Relaxed surfaces of Ag4Cs7 (P3)

Miller indices refer to the conventional cell with roughly a = 9.7 Å, c = 30.9 Å. A slab's termination, or an adsorbate's site, needn't be the most stable one. Unless it was free, the lattice is the bulk crystal's, which may come from another functional.

A (0001) slab (12 Ag and 21 Cs atoms), relaxed in r2SCAN with the first 14 atoms held:
33
Lattice="9.7333 0 0 -4.8666 8.4293 0 0 0 41.5092" pbc="T T F"
Cs -0.006 2.823 14.334
Cs 4.867 2.81 14.314
Cs -2.419 7.023 14.334
Cs 2.425 7.013 14.334
Cs 7.229 1.283 19.243
Cs 2.364 1.527 19.243
Cs 5.007 5.619 19.243
Cs 0 5.62 19.592
Cs 3.235 0.016 24.13
Cs 8.102 2.794 24.13
Cs 3.263 5.62 24.13
Cs 0 0 28.748
Cs 4.867 2.81 28.748
Cs 0 5.62 28.703
Cs 2.434 1.398 8.208
Cs 7.305 1.409 8.208
Cs 0 5.62 8.213
Cs 4.86 5.622 8.208
Ag 0 2.81 10.927
Ag 4.867 2.81 10.912
Ag -2.433 7.025 10.927
Ag 2.434 7.024 10.927
Ag 0 0 11.235
Ag 4.866 0 11.23
Ag -2.433 4.214 11.23
Ag 2.434 4.215 11.23
Ag 2.433 1.405 11.558
Ag 7.3 1.404 11.558
Ag 0 5.62 11.563
Ag 4.867 5.619 11.558
Cs 6.498 0.015 33.265
Cs 1.63 2.794 33.265
Cs 6.471 5.62 33.265

A (0001) slab (12 Ag and 21 Cs atoms), relaxed in r2SCAN with the first 13 atoms held:
33
Lattice="9.7333 0 0 -4.8666 8.4293 0 0 0 41.5126" pbc="T T F"
Cs 3.235 0.016 13.077
Cs 8.102 2.794 13.077
Cs 3.263 5.62 13.077
Cs 0 0 17.696
Cs 4.867 2.81 17.695
Cs 0 5.62 17.65
Cs 1.611 2.829 22.266
Cs -3.222 5.62 22.266
Cs 1.612 8.41 22.266
Cs 2.463 1.351 27.197
Cs 7.332 1.457 27.197
Cs 0 5.62 27.178
Cs 4.805 5.621 27.197
Cs 7.193 1.219 7.863
Cs 2.326 1.591 7.863
Cs 5.081 5.62 7.863
Cs 0 5.62 9.172
Ag 0.003 2.81 29.944
Ag 4.867 2.81 29.949
Ag -2.434 7.022 29.944
Ag 2.432 7.027 29.944
Ag 0 0 30.276
Ag 4.866 0 30.274
Ag -2.433 4.214 30.274
Ag 2.434 4.215 30.274
Ag 2.433 1.405 30.593
Ag 7.3 1.405 30.593
Ag 0 5.62 30.581
Ag 4.867 5.619 30.593
Cs 0.003 2.813 33.299
Cs 4.867 2.81 33.303
Cs -2.432 7.021 33.299
Cs 2.429 7.025 33.299

A (10-13) slab (24 Ag and 42 Cs atoms), relaxed in r2SCAN with the first 22 atoms held:
66
Lattice="9.7333 0 0 4.8666 39.2675 0 0 0 29.2849" pbc="T T F"
Ag 4.867 35.398 12.293
Ag 9.736 35.407 12.302
Cs 4.867 18.794 13.008
Cs 6.477 24.113 13.787
Ag 7.299 34.965 13.765
Ag 12.167 34.965 13.765
Cs 8.102 11.632 14.345
Cs 4.867 37.971 14.459
Cs 9.727 37.996 14.463
Ag 4.866 33.822 14.639
Ag 9.733 33.83 14.646
Cs 4.867 29.668 14.815
Cs 9.672 29.683 14.826
Cs 9.733 16.95 15.128
Cs 9.874 4.284 15.485
Ag 7.299 32.695 15.524
Ag 12.165 32.693 15.527
Cs 4.867 4.552 15.709
Cs 11.345 22.279 15.966
Cs 3.235 9.843 16.47
Ag 4.867 32.241 16.981
Ag 9.734 32.251 16.99
Cs 4.905 38.507 6.638
Cs 4.25 16.88 8.105
Cs 9.317 35.434 8.306
Ag 9.724 39.012 8.283
Cs 5.82 11.219 8.577
Cs 5 22.364 8.761
Ag 12.056 37.753 9.024
Ag 7.294 38.262 9.34
Cs 6.589 27.65 9.587
Cs 9.025 15.083 10.059
Ag 4.85 37.261 10.194
Cs 9.813 20.49 10.623
Cs 3.019 2.078 10.797
Ag 9.752 37.824 10.801
Cs 7.757 1.268 10.886
Cs 1.56 8.657 11.116
Cs 12.242 32.594 11.34
Cs 11.397 25.889 11.541
Cs 7.226 32.542 11.489
Ag 12.171 36.52 11.472
Ag 7.287 36.596 11.528
Cs 6.492 6.957 11.733
Cs 3.643 13.669 12.725
Cs 12.156 35.264 17.7
Cs 5.195 15.389 17.786
Ag 7.308 31.071 17.765
Ag 12.145 31.082 17.788
Cs 6.423 20.932 18.264
Cs 7.471 34.72 18.288
Ag 4.873 29.884 18.545
Cs 12.99 26.361 18.614
Cs 7.956 27.242 18.576
Cs 7.815 8.12 18.737
Cs 2.565 0.592 19.17
Ag 9.705 30.516 19.175
Cs 10.055 13.247 19.389
Cs 7.469 2.296 19.888
Cs 11.136 18.691 20.05
Ag 12.123 29.423 19.996
Ag 7.149 30.097 20.325
Cs 2.716 5.894 20.503
Cs 4.217 32.306 21.009
Ag 4.851 28.781 21.094
Cs 9.704 29.299 22.736
